Relaxed crystal structures

Sr2MoOS3 (P4/mmm), relaxed in r2SCAN:
{"group": "P4/mmm", "cell": {"a": 4.365, "c": 15.447}, "sites": [["Sr", "2g", 0, 0, 0.3775], ["Sr", "2h", 0.5, 0.5, 0.1553], ["Mo", "1a", 0, 0, 0], ["Mo", "1d", 0.5, 0.5, 0.5], ["O", "2e", 0, 0.5, 0.5], ["S", "2f", 0, 0.5, 0], ["S", "2g", 0, 0, 0.1724], ["S", "2h", 0.5, 0.5, 0.342]]}

Sr2MoOS3 (Pnma), relaxed in r2SCAN:
{"group": "Pnma", "cell": {"a": 8.36, "b": 7.101, "c": 10.984}, "sites": [["Sr", "4c", 0.6426, 0.25, 0.3727], ["Sr", "4c", -0.0546, 0.25, 0.6886], ["Mo", "4c", 0.2464, 0.25, 0.4728], ["O", "4c", 0.2488, 0.25, 0.6363], ["S", "4c", 0.9892, 0.25, 0.3974], ["S", "8d", 0.3532, 0.988, 0.3773]]}

Sr2MoOS3 (P1), relaxed in r2SCAN:
{"group": "P1", "cell": {"a": 8.343, "b": 8.385, "c": 25.866, "alpha": 85.13, "beta": 85.1, "gamma": 87.4}, "sites": [["Sr", "1a", 0, 0, 0], ["Sr", "1a", 0.0525, 0.0358, 0.7681], ["Sr", "1a", 0.0697, 0.5754, 0.768], ["Sr", "1a", 0.0897, 0.0867, 0.6202], ["Sr", "1a", 0.0998, 0.6024, 0.6205], ["Sr", "1a", 0.1571, 0.1554, 0.3774], ["Sr", "1a", 0.1576, 0.6559, 0.3774], ["Sr", "1a", 0.2793, 0.7793, 0.8788], ["Sr", "1a", 0.281, 0.2808, 0.8803], ["Sr", "1a", 0.3769, 0.376, 0.493], ["Sr", "1a", 0.3793, 0.8777, 0.4926], ["Sr", "1a", 0.4993, 0.999, 0], ["Sr", "1a", 0.5, 0.5004, 0], ["Sr", "1a", 0.5525, 0.5446, 0.7679], ["Sr", "1a", 0.5723, 0.0689, 0.768], ["Sr", "1a", 0.5924, 0.5887, 0.6204], ["Sr", "1a", 0.6013, 0.1009, 0.6205], ["Sr", "1a", 0.6572, 0.6552, 0.3774], ["Sr", "1a", 0.6578, 0.1562, 0.3774], ["Sr", "1a", 0.7786, 0.2791, 0.8798], ["Sr", "1a", 0.7819, 0.7805, 0.8797], ["Sr", "1a", 0.8769, 0.8759, 0.4929], ["Sr", "1a", 0.8791, 0.3776, 0.4932], ["Sr", "1a", 0.9995, 0.4995, 0], ["Mo", "1a", 0.0486, 0.4858, 0.1872], ["Mo", "1a", 0.174, 0.1113, 0.1868], ["Mo", "1a", 0.2987, 0.7359, 0.1868], ["Mo", "1a", 0.3253, 0.3198, 0.7058], ["Mo", "1a", 0.3294, 0.823, 0.7036], ["Mo", "1a", 0.424, 0.3611, 0.1872], ["Mo", "1a", 0.5486, 0.9858, 0.1872], ["Mo", "1a", 0.674, 0.6113, 0.1868], ["Mo", "1a", 0.7987, 0.2359, 0.1868], ["Mo", "1a", 0.8211, 0.8214, 0.7053], ["Mo", "1a", 0.8311, 0.3235, 0.7066], ["Mo", "1a", 0.924, 0.8611, 0.1872], ["O", "1a", 0.066, 0.3209, 0.7092], ["O", "1a", 0.0737, 0.8231, 0.6995], ["O", "1a", 0.2837, 0.7923, 0.7808], ["O", "1a", 0.3235, 0.3223, 0.7797], ["O", "1a", 0.3269, 0.0816, 0.7067], ["O", "1a", 0.3271, 0.5691, 0.701], ["O", "1a", 0.5793, 0.3235, 0.7008], ["O", "1a", 0.5802, 0.8222, 0.7072], ["O", "1a", 0.7764, 0.2909, 0.7808], ["O", "1a", 0.825, 0.5716, 0.7092], ["O", "1a", 0.827, 0.0729, 0.7031], ["O", "1a", 0.8302, 0.8177, 0.7809], ["S", "1a", 0.0241, 0.2912, 0.1264], ["S", "1a", 0.0283, 0.5269, 0.8811], ["S", "1a", 0.0313, 0.0323, 0.881], ["S", "1a", 0.12, 0.8852, 0.2472], ["S", "1a", 0.1259, 0.1245, 0.4968], ["S", "1a", 0.1282, 0.6271, 0.4968], ["S", "1a", 0.1496, 0.9166, 0.1264], ["S", "1a", 0.2435, 0.5108, 0.2476], ["S", "1a", 0.25, 0.7505, 0.9959], ["S", "1a", 0.2512, 0.2512, 0.9961], ["S", "1a", 0.2752, 0.54, 0.1268], ["S", "1a", 0.3413, 0.3435, 0.608], ["S", "1a", 0.3568, 0.8539, 0.6063], ["S", "1a", 0.3689, 0.1361, 0.2476], ["S", "1a", 0.4005, 0.1653, 0.1268], ["S", "1a", 0.4068, 0.4054, 0.3774], ["S", "1a", 0.4079, 0.9063, 0.3771], ["S", "1a", 0.4946, 0.7599, 0.2472], ["S", "1a", 0.5241, 0.7912, 0.1264], ["S", "1a", 0.5283, 0.0279, 0.8809], ["S", "1a", 0.5311, 0.5314, 0.881], ["S", "1a", 0.62, 0.3853, 0.2472], ["S", "1a", 0.6259, 0.6241, 0.4968], ["S", "1a", 0.6284, 0.1277, 0.4968], ["S", "1a", 0.6496, 0.4166, 0.1264], ["S", "1a", 0.7435, 0.0108, 0.2476], ["S", "1a", 0.7498, 0.2504, 0.9961], ["S", "1a", 0.7512, 0.7512, 0.996], ["S", "1a", 0.7752, 0.04, 0.1268], ["S", "1a", 0.8428, 0.8429, 0.6071], ["S", "1a", 0.855, 0.3524, 0.6083], ["S", "1a", 0.8688, 0.6361, 0.2476], ["S", "1a", 0.9005, 0.6653, 0.1268], ["S", "1a", 0.9069, 0.9055, 0.3773], ["S", "1a", 0.9078, 0.4062, 0.3775], ["S", "1a", 0.9946, 0.2599, 0.2472]]}

Sr2MoOS3 (P1), relaxed in r2SCAN:
{"group": "P1", "cell": {"a": 8.399, "b": 8.478, "c": 25.368, "alpha": 90.12, "beta": 90.08, "gamma": 92.25}, "sites": [["Sr", "1a", 0, 0, 0], ["Sr", "1a", 0.2435, 0.7027, 0.2832], ["Sr", "1a", 0.2458, 0.2028, 0.2832], ["Sr", "1a", 0.2459, 0.204, 0.5211], ["Sr", "1a", 0.2456, 0.7042, 0.5211], ["Sr", "1a", 0.4623, 0.4959, 0.0007], ["Sr", "1a", 0.4836, 0.0136, 0.9973], ["Sr", "1a", 0.4918, 0.9491, 0.1547], ["Sr", "1a", 0.493, 0.4612, 0.1525], ["Sr", "1a", 0.4954, 0.4537, 0.4009], ["Sr", "1a", 0.4953, 0.953, 0.4012], ["Sr", "1a", 0.4964, 0.4552, 0.6403], ["Sr", "1a", 0.4969, 0.9547, 0.6412], ["Sr", "1a", 0.7436, 0.2025, 0.2826], ["Sr", "1a", 0.7456, 0.204, 0.5211], ["Sr", "1a", 0.7458, 0.7031, 0.2825], ["Sr", "1a", 0.7458, 0.7041, 0.5209], ["Sr", "1a", 0.9924, 0.5218, 0.9972], ["Sr", "1a", 0.995, 0.453, 0.4012], ["Sr", "1a", 0.9951, 0.9538, 0.401], ["Sr", "1a", 0.996, 0.4484, 0.155], ["Sr", "1a", 0.996, 0.4553, 0.6406], ["Sr", "1a", 0.9959, 0.9543, 0.6406], ["Sr", "1a", 0.9966, 0.9616, 0.152], ["Mo", "1a", 0.1309, 0.9206, 0.8285], ["Mo", "1a", 0.2405, 0.2349, 0.071], ["Mo", "1a", 0.2426, 0.7379, 0.071], ["Mo", "1a", 0.2495, 0.2864, 0.8282], ["Mo", "1a", 0.3682, 0.6535, 0.8282], ["Mo", "1a", 0.5025, 0.0353, 0.8284], ["Mo", "1a", 0.6165, 0.4086, 0.8283], ["Mo", "1a", 0.7195, 0.7569, 0.8282], ["Mo", "1a", 0.7349, 0.736, 0.0682], ["Mo", "1a", 0.7487, 0.2376, 0.0683], ["Mo", "1a", 0.8801, 0.1688, 0.8283], ["Mo", "1a", 0.9973, 0.5401, 0.8288], ["O", "1a", 0.2181, 0.4588, 0.071], ["O", "1a", 0.2422, 0.6901, 0.999], ["O", "1a", 0.2483, 0.1795, 0.9995], ["O", "1a", 0.2685, 0.9616, 0.0739], ["O", "1a", 0.4936, 0.7031, 0.0735], ["O", "1a", 0.5055, 0.2618, 0.0653], ["O", "1a", 0.7101, 0.9517, 0.0717], ["O", "1a", 0.7307, 0.6594, 0.002], ["O", "1a", 0.7511, 0.1707, 0.001], ["O", "1a", 0.7855, 0.4525, 0.0746], ["O", "1a", 0.9825, 0.7637, 0.0642], ["O", "1a", 0.9906, 0.2018, 0.0731], ["S", "1a", 0.0861, 0.1249, 0.7671], ["S", "1a", 0.0869, 0.1271, 0.8886], ["S", "1a", 0.2031, 0.4947, 0.767], ["S", "1a", 0.2057, 0.4941, 0.8896], ["S", "1a", 0.2365, 0.7006, 0.1672], ["S", "1a", 0.2448, 0.7034, 0.3992], ["S", "1a", 0.2456, 0.2033, 0.3991], ["S", "1a", 0.2465, 0.2048, 0.6367], ["S", "1a", 0.246, 0.7049, 0.6366], ["S", "1a", 0.253, 0.2025, 0.1671], ["S", "1a", 0.3384, 0.8711, 0.7677], ["S", "1a", 0.3385, 0.8716, 0.8891], ["S", "1a", 0.46, 0.2423, 0.767], ["S", "1a", 0.4608, 0.2436, 0.8897], ["S", "1a", 0.4953, 0.4542, 0.2762], ["S", "1a", 0.495, 0.951, 0.2766], ["S", "1a", 0.4957, 0.4542, 0.5184], ["S", "1a", 0.4958, 0.954, 0.5188], ["S", "1a", 0.5687, 0.6073, 0.7636], ["S", "1a", 0.5695, 0.6092, 0.8918], ["S", "1a", 0.7168, 0.9872, 0.77], ["S", "1a", 0.7168, 0.9871, 0.8869], ["S", "1a", 0.7379, 0.1988, 0.1648], ["S", "1a", 0.7448, 0.2033, 0.3988], ["S", "1a", 0.7463, 0.2047, 0.6368], ["S", "1a", 0.7456, 0.7034, 0.3987], ["S", "1a", 0.7465, 0.7048, 0.6363], ["S", "1a", 0.7526, 0.7012, 0.1643], ["S", "1a", 0.8334, 0.376, 0.8895], ["S", "1a", 0.834, 0.3767, 0.7677], ["S", "1a", 0.9525, 0.7551, 0.7705], ["S", "1a", 0.9529, 0.7553, 0.8878], ["S", "1a", 0.9942, 0.4511, 0.2768], ["S", "1a", 0.9943, 0.9542, 0.2762], ["S", "1a", 0.9957, 0.4539, 0.5187], ["S", "1a", 0.9956, 0.9542, 0.5186]]}

Sr2MoOS3 (P-1), relaxed in r2SCAN:
{"group": "P-1", "cell": {"a": 6.243, "b": 5.918, "c": 25.514, "alpha": 86.48, "beta": 92.28, "gamma": 88.51}, "sites": [["Mo", "2i", 0.1383, 0.194, 0.0011], ["Mo", "2i", 0.616, 0.1947, 0.0032], ["S", "2i", 0.8923, 0.067, 0.0668], ["S", "2i", 0.3887, 0.0485, 0.0685], ["S", "2i", 0.1359, 0.5634, 0.0482], ["S", "2i", 0.6362, 0.5629, 0.0529], ["Sr", "2i", 0.3765, 0.5397, 0.148], ["O", "2i", 0.1479, 0.2609, 0.1831], ["O", "2i", 0.6584, 0.1834, 0.1736], ["O", "2i", 1.0239, 0.7743, 0.1734], ["Mo", "2i", 0.9252, 0.0612, 0.1767], ["S", "2i", 0.9375, 0.0368, 0.2718], ["S", "2i", 0.4724, 0.5797, 0.2621], ["Sr", "2i", 0.9701, 0.5438, 0.258], ["Sr", "2i", 0.4436, 0.0794, 0.2571], ["Sr", "2i", 0.9783, 0.0275, 0.3847], ["Sr", "2i", 0.4828, 0.5358, 0.3801], ["S", "2i", 0.9833, 0.5277, 0.3805], ["S", "2i", 0.4755, 0.0361, 0.3803], ["S", "1b", 0, 0, 0.5], ["S", "1h", 0.5, 0.5, 0.5], ["Sr", "1g", 0, 0.5, 0.5], ["Sr", "1f", 0.5, 0, 0.5]]}

Sr2MoOS3 (P-1), relaxed in r2SCAN:
{"group": "P-1", "cell": {"a": 9.674, "b": 5.927, "c": 22.121, "alpha": 97.91, "beta": 90.2, "gamma": 90.61}, "sites": [["Mo", "2i", 0.095, 0.1989, 0.0025], ["Mo", "2i", 0.3985, 0.2046, 0.0038], ["Mo", "2i", 0.7542, 0.1946, -0.0003], ["S", "2i", 0.9175, 0.1256, 0.0738], ["S", "2i", 0.2444, 0.1143, 0.082], ["S", "2i", 0.5835, 0.1095, 0.0731], ["S", "2i", 0.0841, 0.6152, 0.0615], ["S", "2i", 0.422, 0.6168, 0.0569], ["S", "2i", 0.7523, 0.602, 0.0587], ["Sr", "2i", 0.2832, 0.5809, 0.1687], ["Sr", "2i", 0.9566, 0.0365, 0.198], ["S", "2i", 0.9688, 0.5547, 0.2221], ["Sr", "2i", 0.6677, 0.6413, 0.2584], ["Sr", "2i", 0.3454, 0.1486, 0.3119], ["S", "2i", 0.3507, 0.648, 0.3076], ["Sr", "2i", 0.0533, 0.6572, 0.3472], ["S", "2i", 0.0442, 0.1533, 0.344], ["Sr", "2i", 0.7442, 0.2051, 0.3865], ["S", "2i", 0.7486, 0.7059, 0.3899], ["Sr", "2i", 0.4494, 0.7161, 0.4352], ["S", "2i", 0.4492, 0.2162, 0.4362], ["Sr", "2i", 0.1464, 0.2317, 0.4787], ["S", "2i", 0.1525, 0.7329, 0.4819], ["Mo", "2i", 0.5614, 0.1255, 0.1955], ["O", "2i", 0.5268, 0.4125, 0.1833], ["O", "2i", 0.4031, 0.974, 0.2003], ["O", "2i", 0.7119, -0.0528, 0.188], ["O", "2i", 0.6002, 0.2081, 0.2782]]}

Sr2MoOS3 (Immm), relaxed in r2SCAN:
{"group": "Immm", "cell": {"a": 3.922, "b": 4.765, "c": 15.633}, "sites": [["Sr", "4i", 0, 0, 0.353], ["Mo", "2a", 0, 0, 0], ["O", "2b", 0, 0.5, 0.5], ["S", "2d", 0.5, 0, 0.5], ["S", "4i", 0, 0, 0.163]]}

Sr2MoOS3 (Cmcm), relaxed in r2SCAN:
{"group": "Cmcm", "cell": {"a": 15.443, "b": 6.162, "c": 6.159}, "sites": [["Mo", "4c", 0, 0.1965, 0.25], ["O", "4a", 0, 0, 0], ["S", "4b", 0, 0.5, 0], ["S", "8g", 0.1637, 0.2188, 0.25], ["Sr", "8g", 0.1433, 0.7322, 0.25]]}

Sr2MoOS3 (Pca21), relaxed in r2SCAN:
{"group": "Pca2_1", "cell": {"a": 5.965, "b": 34.087, "c": 5.78}, "sites": [["Sr", "4a", 0, 0.0531, 0], ["Sr", "4a", 0, 0.17, 0], ["Sr", "4a", 0, 0.2686, 0.5], ["Sr", "4a", 0.0002, 0.6446, 0.5001], ["Mo", "4a", 0, 0.1098, 0.5], ["Mo", "4a", 0.1247, 0.5001, 0.0593], ["O", "4a", 0.2468, 0.1101, 0.7465], ["O", "4a", 0.2468, 0.8899, 0.7535], ["S", "4a", 0, 0.0371, 0.5], ["S", "4a", 0, 0.1827, 0.5], ["S", "4a", 0, 0.3565, 0.4999], ["S", "4a", 0.0001, 0.7339, 0.5], ["S", "4a", 0.1253, 0.4543, 0.7316], ["S", "4a", 0.1253, 0.5459, 0.7299]]}

Sr2MoOS3 (P1), relaxed in r2SCAN:
{"group": "P1", "cell": {"a": 6.248, "b": 5.897, "c": 46.763, "alpha": 92.25, "beta": 89.9, "gamma": 89.46}, "sites": [["Sr", "1a", 0, 0, 0], ["Mo", "1a", 0.4985, 0.9142, 0.0807], ["Mo", "1a", 0.9651, 0.9165, 0.081], ["Mo", "1a", 0.2302, 0.5268, 0.0789], ["Mo", "1a", 0.7304, 0.5247, 0.0782], ["Mo", "1a", 0.5014, 0.0855, 0.9193], ["Mo", "1a", 0.0346, 0.0835, 0.919], ["Mo", "1a", 0.7693, 0.4733, 0.921], ["Mo", "1a", 0.2694, 0.4753, 0.9218], ["S", "1a", 0.2334, 0.8201, 0.1157], ["S", "1a", 0.7316, 0.7967, 0.1175], ["S", "1a", 0.4802, 0.3032, 0.1065], ["S", "1a", 0.9804, 0.304, 0.1074], ["S", "1a", 0.4786, 0.6312, 0.0431], ["S", "1a", 0.9804, 0.6282, 0.043], ["S", "1a", 0.2325, 0.1313, 0.0527], ["S", "1a", 0.7295, 0.1334, 0.0502], ["S", "1a", 0.7667, 0.1805, 0.8843], ["S", "1a", 0.2681, 0.2035, 0.8825], ["S", "1a", 0.5192, 0.6968, 0.8934], ["S", "1a", 0.0193, 0.6963, 0.8926], ["S", "1a", 0.521, 0.3684, 0.9569], ["S", "1a", 0.0192, 0.3717, 0.957], ["S", "1a", 0.7672, 0.8684, 0.9474], ["S", "1a", 0.2704, 0.8663, 0.9498], ["Sr", "1a", 0.713, 0.3419, 0.1597], ["Sr", "1a", 0.2854, 0.6585, 0.84], ["O", "1a", 0.4781, 0.0728, 0.1787], ["O", "1a", 0.9898, 0.9903, 0.1738], ["O", "1a", 0.353, 0.5807, 0.1739], ["O", "1a", 0.5193, 0.9328, 0.822], ["O", "1a", 0.0099, 0.0072, 0.826], ["O", "1a", 0.656, 0.4209, 0.826], ["Mo", "1a", 0.254, 0.8692, 0.1752], ["Mo", "1a", 0.7465, 0.1302, 0.8245], ["S", "1a", 0.25, 0.8876, 0.2274], ["S", "1a", 0.7877, 0.4264, 0.222], ["S", "1a", 0.7492, 0.1082, 0.7727], ["S", "1a", 0.2157, 0.5706, 0.7779], ["Sr", "1a", 0.2859, 0.3879, 0.2196], ["Sr", "1a", 0.7566, 0.9237, 0.2183], ["Sr", "1a", 0.7175, 0.607, 0.7795], ["Sr", "1a", 0.2416, 0.0729, 0.7804], ["Sr", "1a", 0.2684, 0.9276, 0.289], ["Sr", "1a", 0.7766, 0.4356, 0.2858], ["S", "1a", 0.277, 0.4267, 0.2881], ["S", "1a", 0.7655, 0.9358, 0.2844], ["Sr", "1a", 0.7312, 0.0688, 0.7109], ["Sr", "1a", 0.2254, 0.5621, 0.7132], ["S", "1a", 0.7247, 0.5704, 0.7135], ["S", "1a", 0.2331, 0.0618, 0.7136], ["S", "1a", 0.2635, 0.9492, 0.3534], ["S", "1a", 0.7757, 0.4557, 0.3519], ["Sr", "1a", 0.2762, 0.4491, 0.3529], ["Sr", "1a", 0.7689, 0.9536, 0.3476], ["S", "1a", 0.7316, 0.0466, 0.6486], ["S", "1a", 0.2274, 0.5445, 0.6482], ["Sr", "1a", 0.7277, 0.5464, 0.648], ["Sr", "1a", 0.2313, 0.0444, 0.6476], ["Sr", "1a", 0.2504, 0.958, 0.4202], ["Sr", "1a", 0.7432, 0.482, 0.4188], ["O", "1a", 0.3227, 0.4775, 0.4174], ["S", "1a", 0.7439, 0.9817, 0.4072], ["Mo", "1a", 0.2775, 0.4925, 0.4567], ["Sr", "1a", 0.7636, 0.9944, 0.4657], ["O", "1a", 0.4129, 0.7799, 0.4643], ["O", "1a", 0.1261, 0.2218, 0.4606], ["O", "1a", 1.0184, 0.6627, 0.4541], ["O", "1a", 0.5474, 0.357, 0.4651], ["Sr", "1a", 0.2509, 0.004, 0.5123], ["Sr", "1a", 0.7179, 0.5025, 0.5182], ["S", "1a", 0.223, 0.5084, 0.5177], ["S", "1a", 0.7429, 0.0045, 0.5243], ["S", "1a", 0.2347, 0.0255, 0.5828], ["S", "1a", 0.7272, 0.5249, 0.5833], ["Sr", "1a", 0.2276, 0.5254, 0.5823], ["Sr", "1a", 0.7328, 0.0258, 0.5853]]}

Sr2MoOS3 (P1), relaxed in r2SCAN:
{"group": "P1", "cell": {"a": 6.13, "b": 5.897, "c": 25.124, "alpha": 87.98, "beta": 92.56, "gamma": 89.96}, "sites": [["Mo", "1a", 0.135, 0.194, 0.001], ["Mo", "1a", 0.6354, 0.1942, 0.0009], ["Mo", "1a", 0.8837, 0.7974, 0.9971], ["Mo", "1a", 0.3834, 0.7971, 0.9978], ["S", "1a", 0.8973, 0.0564, 0.068], ["S", "1a", 0.4002, 0.0621, 0.0682], ["S", "1a", 0.1418, 0.5593, 0.0517], ["S", "1a", 0.6422, 0.5604, 0.0517], ["S", "1a", 0.1231, 0.9327, 0.9309], ["S", "1a", 0.6193, 0.9331, 0.9309], ["S", "1a", 0.8748, 0.4321, 0.946], ["S", "1a", 0.3745, 0.428, 0.9457], ["Sr", "1a", 0.1777, 0.3143, 0.16], ["Sr", "1a", 0.6797, 0.7683, 0.1598], ["O", "1a", 0.7641, 0.3367, 0.1682], ["O", "1a", 0.2719, 0.7455, 0.1685], ["Mo", "1a", 0.7011, 0.2667, 0.2352], ["Mo", "1a", 0.1972, 0.7861, 0.2358], ["O", "1a", 1.0174, 0.0531, 0.2342], ["O", "1a", 0.5298, 0.0013, 0.2358], ["O", "1a", 0.9448, 0.5939, 0.2391], ["O", "1a", 0.4468, 0.4528, 0.2391], ["Sr", "1a", 0.2545, 0.2671, 0.3206], ["Sr", "1a", 0.7544, 0.7629, 0.3209], ["S", "1a", 0.7696, 0.2626, 0.3315], ["S", "1a", 0.2693, 0.7656, 0.3317], ["Sr", "1a", 0.7846, 0.2459, 0.4515], ["Sr", "1a", 0.2846, 0.7461, 0.4514], ["S", "1a", 0.2835, 0.2475, 0.4425], ["S", "1a", 0.7835, 0.7472, 0.4425], ["Sr", "1a", 0.307, 0.228, 0.5716], ["Sr", "1a", 0.807, 0.7279, 0.5716], ["S", "1a", 0.8062, 0.2286, 0.5671], ["S", "1a", 0.3062, 0.7287, 0.5671], ["Sr", "1a", 0.8292, 0.2097, 0.6926], ["Sr", "1a", 0.3292, 0.7099, 0.6925], ["S", "1a", 0.3284, 0.2105, 0.6884], ["S", "1a", 0.8284, 0.7103, 0.6885], ["Sr", "1a", 0.3516, 0.1929, 0.8154], ["Sr", "1a", 0.8516, 0.6909, 0.8154], ["S", "1a", 0.8502, 0.1929, 0.8074], ["S", "1a", 0.3502, 0.6927, 0.8072]]}

Sr2MoOS3 (Pc), relaxed in r2SCAN:
{"group": "Pc", "cell": {"a": 5.782, "b": 34.722, "c": 5.966, "beta": 91.07}, "sites": [["Sr", "2a", 0, 0.0444, 0], ["Sr", "2a", 0, 0.1303, 0.5], ["Sr", "2a", 0, 0.2263, 0], ["Sr", "2a", 0.0002, 0.3404, 0.9998], ["Sr", "2a", 0.5, 0.0443, 0.5], ["Sr", "2a", 0.5, 0.1305, 0], ["Sr", "2a", 0.5, 0.2267, 0.5], ["Sr", "2a", 0.4998, 0.3405, 0.5002], ["Mo", "2a", 0.4347, 0.4999, 0.8515], ["Mo", "2a", 0.5001, 0.2867, 0.0001], ["Mo", "2a", 0.9347, 0.4999, 0.6011], ["Mo", "2a", 0.9999, 0.2869, 0.4999], ["O", "2a", 0.2422, 0.2864, 0.7399], ["O", "2a", 0.2471, 0.2865, 0.2537], ["O", "2a", 0.7529, 0.2865, 0.7462], ["O", "2a", 0.7578, 0.2864, 0.2601], ["S", "2a", 0, 0.0434, 0.5], ["S", "2a", 0, 0.1331, 0], ["S", "2a", 0, 0.2147, 0.5], ["S", "2a", 0.2624, 0.4552, 0.1003], ["S", "2a", 0.2641, 0.455, 0.6002], ["S", "2a", 0.5, 0.0434, 0], ["S", "2a", 0.5, 0.133, 0.5], ["S", "2a", 0.5, 0.2148, 0], ["S", "2a", 0.5003, 0.3583, 0.0001], ["S", "2a", 0.7627, 0.4552, 0.3496], ["S", "2a", 0.7638, 0.455, 0.8498], ["S", "2a", 0.9998, 0.3581, 0.4999]]}
